Relaxed structures: amorphous La60Zr31Si9 oxide

A learned potential made each cell by melting and quenching, and DFT then relaxed it at 0 K.

A cell of the glass, with its volume free (La22O63Si3Zr12), relaxed in r2SCAN+rVV10:
100
Lattice="11.4247 0 0 0 11.4247 0 0 0 11.4247" pbc="T T T"
La 7.239 4.299 0.033
O 8.903 2.183 0.089
O 4.443 4.543 0.299
O 6.041 9.568 0.417
O 4.111 7.52 0.611
O 9.405 8.109 0.617
O 0.035 10.136 0.642
O 6.761 6.691 0.89
O 0.157 1.676 0.976
O 0.888 7.647 1.03
Si 1.764 1.381 1.192
O 0.447 4.942 1.252
O 5.246 0.541 1.498
O 9.116 4.795 1.463
Zr 10.37 6.405 1.549
La 4.057 9.793 1.78
La 7.663 8.922 1.995
O 9.333 11.076 2.135
O 2.41 2.531 2.191
O 1.858 0.09 2.252
La 9.409 2.158 2.302
La 4.96 6.117 2.37
O 6.698 3.984 2.459
O 2.586 6.321 2.486
Si 1.494 7.507 2.546
Zr 11.296 10.693 2.544
La 4.899 2.465 2.775
O 9.01 6.894 3.1
O 2.098 8.875 3.101
La 1.409 4.434 3.293
O 5.454 8.466 3.297
O 0.252 6.823 3.37
Zr 8.091 5.106 3.457
O 11.002 0.991 3.758
O 10.164 4.175 3.758
O 3.743 4.324 3.803
O 7.885 1.699 4.065
O 6.491 6.144 4.204
O 11.036 9.615 4.16
O 7.936 9.274 4.345
La 1.669 1.199 4.665
O 3.348 11.161 4.987
La 9.127 11.253 5.012
O 5.233 2.29 5.165
Zr 6.49 8.043 5.172
La 10.041 7.746 5.309
O 8.117 4.376 5.408
La 2.14 9.205 5.54
O 0.788 3.249 5.634
Zr 10.227 3.853 5.736
Zr 7.159 2.475 5.803
La 4.55 4.781 5.926
O 2.987 7.188 6.405
O 8.054 7.509 6.432
O 0.713 11.336 6.432
O 5.647 9.36 6.487
O 9.277 2.312 6.583
O 9.527 9.665 6.617
O 10.576 5.533 6.734
La 4.777 0.157 6.773
O 7.146 0.669 6.824
O 5.624 6.683 6.768
O 0.427 8.361 6.91
O 6.317 3.592 7.453
O 3.059 4.25 7.498
Zr 11.175 10.167 7.749
La 1.343 6.188 7.821
Zr 4.408 7.993 7.828
La 7.71 5.679 7.904
O 3.256 9.809 7.855
La 1.266 2.569 8.046
O 3.15 1.343 8.225
La 7.765 9.648 8.264
O 9.672 11.286 8.492
La 8.343 1.944 8.837
O 5.829 8.609 9.131
O 10.888 2.092 9.349
O 3.96 6.688 9.328
La 4.577 3.79 9.404
O 8.714 4.148 9.441
O 0.947 10.666 9.416
O 5.012 11.27 9.489
O 1.376 4.362 9.637
O 8.233 7.572 9.579
Zr 2.988 11.195 9.588
O 1.424 7.34 9.746
O 10.478 8.867 9.719
O 6.239 5.538 9.756
O 7.852 11.163 10.271
O 6.224 2.258 10.383
Si 9.581 7.692 10.447
O 10.355 6.287 10.749
Zr 5.632 7.369 10.708
Zr 1.037 8.991 10.743
La 10.192 0.175 10.797
La 10.726 3.852 10.787
Zr 6.119 0.255 11.056
O 2.865 9.767 11.063
O 2.524 1.162 11.189
La 2.424 5.844 11.295

A cell of the glass, with its volume free (La22O63Si4Zr11), relaxed in r2SCAN+rVV10:
100
Lattice="11.5513 0 0 0 11.5513 0 0 0 11.5513" pbc="T T T"
O 7.731 1.398 0.171
O 7.081 4.641 0.229
La 0.012 0.413 0.433
O 3.01 6.32 0.465
O 6.524 9.921 0.46
O 10.252 4.796 0.821
O 5.232 0.729 0.965
O 4.03 3.696 1.007
Zr 2.119 4.344 0.996
O 2.921 8.807 1.05
O 2.281 11.44 1.077
O 8.958 7.304 1.282
O 1.209 2.607 1.405
Zr 7.154 11.544 1.472
O 5.641 6.712 1.691
O 11.464 9.887 1.74
O 8.597 10.297 2.238
La 3.498 1.605 2.322
La 11.178 7.082 2.282
Zr 1.807 10.005 2.497
O 10.431 0.874 2.598
La 10.472 3.238 2.61
O 1.64 5.369 2.648
La 7.249 8.328 2.643
La 6.587 4.644 2.735
La 3.598 6.901 2.949
O 8.327 3.115 3.172
O 1.647 8.16 3.342
Zr 10.237 10.565 3.409
O 6.372 11.42 3.378
O 5.574 2.665 3.584
O 3.303 10.986 3.592
O 10.735 5.462 3.89
O 5.042 8.667 3.882
O 7.508 6.411 3.986
O 10.374 8.464 4.049
O 2.66 2.841 4.087
O 0.689 10.76 4.109
O 4.837 5.212 4.462
Zr 5.007 10.624 4.648
La 7.56 1.805 4.874
La 1.206 4.659 5.076
Zr 4.413 3.287 5.172
O 7.539 8.896 5.292
O 9.197 11.028 5.255
O 4.283 0.929 5.517
La 1.795 0.927 5.558
O 0.031 2.613 5.605
La 9.398 6.602 5.58
O 2.615 6.69 5.593
La 0.882 8.81 5.591
La 5.895 7.122 5.689
Si 8.007 10.231 6.089
O 6.731 11.3 6.086
O 8.626 3.381 6.311
O 5.907 2.802 6.524
O 2.984 3.729 6.541
O 4.496 9.787 6.54
O 10.967 5.195 6.793
O 0.945 10.751 6.792
O 7.486 6.174 6.944
Zr 10.432 3.162 7.179
Si 2.887 6.775 7.184
O 10.816 8.224 7.179
O 8.397 9.948 7.646
La 5.232 0.712 7.679
O 4.441 7.023 7.652
O 2.179 8.192 7.668
O 2.663 1.252 7.835
O 9.847 1.269 8.016
La 7.14 4.184 7.998
O 2.124 5.706 8.09
La 10.73 10.728 8.14
Zr 4.03 9.053 8.319
O 0.269 3.372 8.711
La 0.157 6.823 8.744
La 2.672 3.581 8.808
O 6.881 1.725 9.124
Si 2.397 0.485 9.246
O 9.117 3.517 9.218
O 5.598 10.057 9.202
O 2.946 10.505 9.197
O 5.006 4.228 9.524
O 0.878 0.43 9.75
Zr 8.819 1.494 9.853
La 7.688 9.379 9.9
O 10.038 5.873 9.996
O 3.568 1.248 10.168
O 9.415 11.071 10.214
O 3.769 8.098 10.295
Zr 10.877 3.961 10.431
O 7.329 7.108 10.356
O 1.278 4.572 10.744
O 1.058 7.805 10.825
La 5.253 6.13 10.975
La 5.719 2.584 11.092
O 10.3 2.194 11.185
Si 2.549 7.757 11.372
La 4.233 10.514 11.377
Zr 8.643 5.941 11.467

A cell of the glass, with its volume free (La22O61Si3Zr11), relaxed in r2SCAN+rVV10:
97
Lattice="11.2472 0 0 0 11.2472 0 0 0 11.2472" pbc="T T T"
O 7.45 5.106 0.55
O 7.947 8.101 0.552
O 0.031 10.181 0.637
O 4.34 6.206 0.703
O 8.07 2.423 0.843
La 2.519 4.6 0.779
O 4.396 2.963 0.906
O 5.185 8.979 1.083
Zr 6.425 3.408 1.199
La 9.492 0.734 1.404
O 7.312 10.934 1.351
O 10.674 7.58 1.462
O 10.365 4.388 1.699
O 0.607 1.865 1.842
La 4.946 0.08 1.917
La 8.9 6.221 2.154
O 2.345 8.752 2.328
Zr 0.263 9.068 2.43
O 2.984 0.928 2.713
O 5.962 2.071 2.826
La 4.525 7.391 2.85
O 9.692 10.059 2.937
Si 1.425 1.124 3.036
O 7.403 4.218 3.048
O 1.8 4.553 3.066
O 6.745 7.206 3.22
La 7.534 9.392 3.222
Zr 11.214 3.581 3.288
O 0.82 10.936 3.442
O 9.648 2.125 3.624
O 4.559 5.223 3.872
O 5.167 10.025 3.962
Zr 7.604 2.478 4.125
La 3.952 2.993 4.054
O 1.259 2.114 4.326
O 0.281 8.056 4.318
O 7.652 0.428 4.367
O 9.076 6.552 4.482
La 2.769 9.978 4.728
La 6.79 5.577 4.925
La 1.963 6.041 5.044
La 10.049 0.11 5.058
O 11.076 4.577 5.094
O 3.608 7.701 5.122
O 5.964 2.562 5.476
O 3.565 0.893 5.574
O 8.863 9.214 5.58
Zr 10.146 7.607 5.739
O 8.207 3.732 5.777
La 5.797 0.247 5.871
O 2.939 3.949 6.071
O 0.943 10.707 6.123
O 10.534 1.848 6.656
Zr 10.041 3.807 6.723
O 7.286 7.234 6.811
O 0.872 7.525 6.816
La 1.762 1.839 6.895
O 5.291 5.147 6.862
O 8.389 0.206 7.073
La 4.745 7.7 7.194
O 3.219 9.619 7.177
Si 3.804 4.62 7.292
O 9.539 6.028 7.351
O 6.106 9.74 7.537
Zr 8.171 9.492 7.557
O 3.025 5.991 7.68
Zr 0.986 9.528 7.715
O 10.221 8.862 7.81
La 6.571 3.191 7.89
O 0.428 3.945 7.937
Si 8.119 6.534 8.059
O 5.404 0.97 8.408
O 8.892 2.937 8.437
O 4.029 3.506 8.433
O 0.172 0.094 8.554
Zr 9.633 0.976 8.589
La 0.738 6.014 8.737
Zr 4.144 10.619 8.723
O 2.8 0.885 8.788
O 7.358 5.357 8.852
O 8.024 7.861 9.069
O 4.729 8.647 9.521
O 1.913 9.531 9.543
O 8.658 10.527 9.485
Zr 4.219 2.205 10.108
O 10.094 6.085 10.164
O 6.107 3.06 10.266
O 10.263 1.625 10.475
La 1.202 0.658 10.632
O 2.309 2.793 10.599
La 9.291 3.953 10.615
La 9.979 8.374 10.613
O 1.833 6.406 10.702
La 6.702 9.93 10.697
O 4.353 0.138 10.789
La 6.281 6.67 10.77
La 2.986 8.301 11.219

A cell of the glass, with its volume free (La22O63Si3Zr12), relaxed in r2SCAN+rVV10:
100
Lattice="11.6101 0 0 0 11.6101 0 0 0 11.6101" pbc="T T T"
O 2.902 7.047 0.227
O 11.447 7.087 0.191
La 9.26 0.716 0.273
La 3.221 9.526 0.409
Zr 3.297 1.994 0.555
O 7.914 2.523 0.599
O 4.279 0.019 0.784
O 5.054 5.216 0.818
Zr 6.158 3.493 0.943
O 10.765 2.651 1.084
O 11.239 11.595 1.324
Zr 1.378 6.979 1.414
O 7.046 8.474 1.828
O 1.902 2.071 1.968
O 4.517 2.739 2.004
La 9.142 3.964 2.145
O 0.591 5.152 2.082
O 1.367 8.87 2.134
La 6.242 10.717 2.347
O 7.498 5.959 2.438
La 4.954 6.694 2.504
O 8.58 11.166 2.526
Zr 0.041 1.533 2.572
O 4.137 9.013 2.704
Si 7.876 7.488 2.848
O 9.461 7.745 2.771
La 10.723 9.88 2.79
O 6.996 3.41 2.892
O 2.538 6.634 3.156
La 2.384 4.199 3.482
O 9.98 2.317 3.691
Zr 2.49 8.649 4.001
O 11.465 0.017 4.06
O 4.772 4.942 4.098
La 11.115 6.554 4.07
La 5.308 2.471 4.23
O 6.319 0.308 4.283
O 7.12 7.624 4.301
O 0.912 2.518 4.369
O 9.585 4.84 4.486
O 0.429 8.677 4.651
La 8.815 0.398 4.815
La 7.144 5.098 4.955
O 0.84 4.957 5.111
O 9.501 9.677 5.218
O 2.812 10.186 5.203
Zr 10.893 3.42 5.263
O 3.681 1.522 5.521
La 1.604 0.632 5.731
O 2.846 7.549 5.729
O 6.666 3.101 6.174
O 10.77 6.959 6.323
O 10.239 1.869 6.461
La 7.373 8.614 6.459
Zr 10.965 9.098 6.483
La 5.252 0.053 6.617
O 5.15 9.412 6.597
O 7.587 11.037 6.644
O 7.779 6.229 6.876
Zr 3.173 9.051 7.044
O 10.74 4.389 7.162
La 1.287 6.108 7.224
O 2.866 11.024 7.624
O 1.235 2.091 7.707
O 1.163 8.528 7.722
O 11.09 10.785 7.67
Zr 9.576 6.147 7.863
O 9.505 8.473 7.902
Zr 10.634 2.665 8.341
La 6.565 3.104 8.499
O 4.143 7.879 8.643
La 8.744 10.97 8.592
O 4.373 3.65 8.727
O 6.259 0.806 8.782
O 8.975 4.199 9.01
O 6.713 9.09 8.994
O 2.122 5.062 9.081
O 11.225 6.262 9.066
Zr 2.469 3.058 9.152
La 1.305 11.461 9.19
O 9.478 1.374 9.394
Si 5.185 8.795 9.508
O 8.483 6.603 9.755
O 0.319 2.818 9.875
La 11.307 8.398 9.942
O 4.441 10.215 9.889
O 2.955 1.245 10.187
Si 8.389 5.06 10.319
La 4.183 5.69 10.332
O 6.835 4.617 10.53
Zr 5.447 0.299 10.574
O 9.493 9.897 10.64
O 1.429 9.785 10.683
O 5.364 8.027 10.955
La 7.781 8.452 11.129
O 5.296 2.253 11.151
O 2.672 3.71 11.233
La 0.111 4.569 11.269
O 6.955 11.042 11.512
O 9.368 4.95 11.579

A cell of the glass, with its volume free (La22O63Si4Zr11), relaxed in r2SCAN+rVV10:
100
Lattice="11.4235 0 0 0 11.4235 0 0 0 11.4235" pbc="T T T"
La 4.968 2.501 0.162
O 5.585 7.144 0.303
La 7.362 5.359 0.363
La 3.413 8.763 0.368
O 2.564 3.055 0.497
Zr 2.817 5.253 0.516
O 7.007 3.122 0.956
O 1.712 10.416 1.047
La 10.956 3.094 1.213
O 0.971 5.169 1.204
La 10.081 9.739 1.247
O 9.552 5.115 1.376
O 11.397 7.909 1.402
O 7.597 0.345 1.587
O 4.512 4.58 1.621
O 7.881 8.943 1.62
O 3.052 6.897 1.847
O 11.335 0.735 2.374
O 4.524 1.86 2.419
La 2.304 0.884 2.46
O 7.243 5.976 2.707
La 5.275 7.124 2.714
O 5.198 9.534 2.922
La 7.373 2.274 3.037
Zr 7.132 10.238 3.043
La 1.038 6.69 3.184
O 2.103 3.457 3.295
Zr 9.201 5.853 3.303
O 9.367 10.69 3.349
Zr 4.261 3.587 3.461
Si 10.352 0.557 3.661
O 9.658 2.031 3.729
O 10.869 4.739 3.753
O 10.272 7.479 3.929
O 6.729 0.402 4.335
O 4.484 5.51 4.31
O 2.531 0.064 4.469
O 8.408 4.41 4.548
O 5.885 3.213 4.578
O 2.642 7.981 4.605
Si 1.803 3.633 4.9
O 7.565 9.238 4.86
O 10.971 0.03 5.054
La 4.153 10.106 5.201
O 0.578 2.724 5.411
O 3.234 3.045 5.444
Zr 10.054 3.535 5.382
O 1.737 5.211 5.391
La 9.884 9.217 5.397
La 6.474 5.107 5.772
Zr 3.423 6.591 5.763
O 5.204 7.618 5.899
O 8.115 6.833 6.125
O 8.957 2.3 6.494
La 1.238 0.522 6.573
La 7.005 1.017 6.568
Zr 6.904 8.493 6.739
O 4.643 1.195 6.889
O 10.393 4.588 7.126
O 4.271 5.019 7.121
O 5.949 10.248 7.069
O 2.847 10.274 7.177
O 11.308 9.809 7.316
Zr 3.994 2.957 7.457
O 6.241 3.366 7.597
O 2.61 7.016 7.583
O 8.729 9.192 7.676
O 1.947 2.848 7.878
La 1.12 5.156 7.962
La 9.038 6.502 8.253
O 11.217 0.777 8.496
O 6.68 7.327 8.478
La 1.575 8.815 8.552
O 8.509 0.531 8.677
La 9.823 2.608 8.802
O 11.314 6.963 8.804
Zr 9.962 10.587 8.802
La 4.542 11.063 8.859
Si 6.723 3.625 9.136
O 8.138 4.425 9.205
La 4.497 6.498 9.161
O 3.827 1.983 9.444
O 4.525 8.802 9.732
O 6.815 2.156 9.797
O 2.822 4.635 9.877
Zr 1.917 2.69 10.015
O 5.674 4.486 10.039
O 0.154 3.837 10.057
O 2.51 10.593 10.061
O 0.015 10.057 10.404
O 8.78 7.062 10.61
O 2.388 7.063 10.687
La 6.981 8.781 10.657
O 8.865 10.366 10.689
O 6.058 11.118 10.73
Zr 7.853 0.742 11
Si 1.247 10.977 10.998
O 0.996 1.141 11.132
O 9.486 2.008 11.206
La 11.052 6.484 11.154

A cell of the glass, with its volume free (La22O61Si3Zr11), relaxed in r2SCAN+rVV10:
97
Lattice="11.4776 0 0 0 11.4776 0 0 0 11.4776" pbc="T T T"
O 2.819 8.072 0.078
O 7.84 10.051 0.133
La 2.933 10.432 0.142
O 2.838 2.6 0.255
O 8.789 3.048 0.418
O 5.243 6.384 0.488
Zr 0.58 8.202 0.744
Zr 10.656 2.203 0.891
O 9.625 6.419 0.955
O 0.443 3.826 1.053
O 10.107 0.273 1.186
Zr 3.319 6.477 1.321
O 4.671 11.351 1.267
O 10.533 9.254 1.531
La 7.316 6.28 1.592
O 7.11 1.114 1.859
O 6.269 4.061 1.872
O 1.63 9.63 1.976
O 0.917 1.178 2.083
O 3.264 4.642 2.21
O 1.358 6.854 2.157
Zr 2.116 2.903 2.41
Zr 7.89 2.927 2.355
La 8.252 10.048 2.474
Zr 0.03 10.854 2.561
O 9.912 2.772 2.774
La 10.948 5.304 2.83
O 4.225 7.235 3.056
O 8.515 5.066 3.216
O 7.566 7.75 3.217
La 5.291 0.67 3.375
O 3.629 2.353 3.606
O 0.916 3.628 3.809
O 6.413 10.254 3.83
O 9.952 10.923 3.871
La 2.238 8.154 4.041
La 4.511 4.789 4.213
O 10.353 7.374 4.217
O 7.527 2.319 4.387
O 0.918 10.125 4.413
Zr 8.618 6.41 4.844
La 5.858 8.289 4.79
La 10.593 2.516 5.032
O 6.456 5.934 5.131
O 10.314 4.911 5.28
O 3.598 9.785 5.345
O 3.098 6.513 5.457
La 10.402 9.321 5.616
O 8.213 8.337 5.715
O 5.724 1.103 5.915
O 0.786 1.233 5.929
Si 7.156 1.868 5.895
Zr 2.015 11.107 5.866
O 8.39 0.929 6.512
O 4.192 4.294 6.501
O 7.032 3.066 6.975
O 8.624 5.922 7.007
Zr 10.634 5.33 7.234
O 10.783 7.455 7.22
O 0.966 10.18 7.235
O 3.224 0.48 7.3
Zr 3.071 5.935 7.363
O 10.645 3.162 7.459
O 5.835 7.867 7.545
La 6.445 5.288 7.562
La 4.59 2.353 7.654
La 4.615 9.982 7.665
O 6.922 10.514 7.818
O 9.577 10.482 7.844
Si 8.256 11.43 7.842
O 1.191 5.536 7.939
La 8.117 8.282 8.023
O 3.062 7.843 8.195
La 0.581 1.323 8.285
O 4.474 5.513 8.818
La 0.806 8.279 8.771
O 2.387 2.849 9.076
O 8.239 0.741 9.28
O 10.147 5.052 9.341
La 8.734 3.072 9.424
O 6.522 3.664 9.599
O 9.804 8.433 9.766
O 7.595 6.672 9.922
O 4.52 1.635 10.02
La 4.778 7.503 9.981
O 4.754 9.943 10.014
O 2.012 0.543 10.135
Si 2.921 1.856 10.299
O 10.855 1.972 10.307
La 1.064 4.556 10.354
Zr 9.554 6.612 10.49
O 0.289 6.817 10.707
O 0.651 9.645 10.731
La 9.892 10.585 10.658
La 6.276 0.133 11.137
O 2.993 5.392 11.065
La 4.97 4.024 11.247
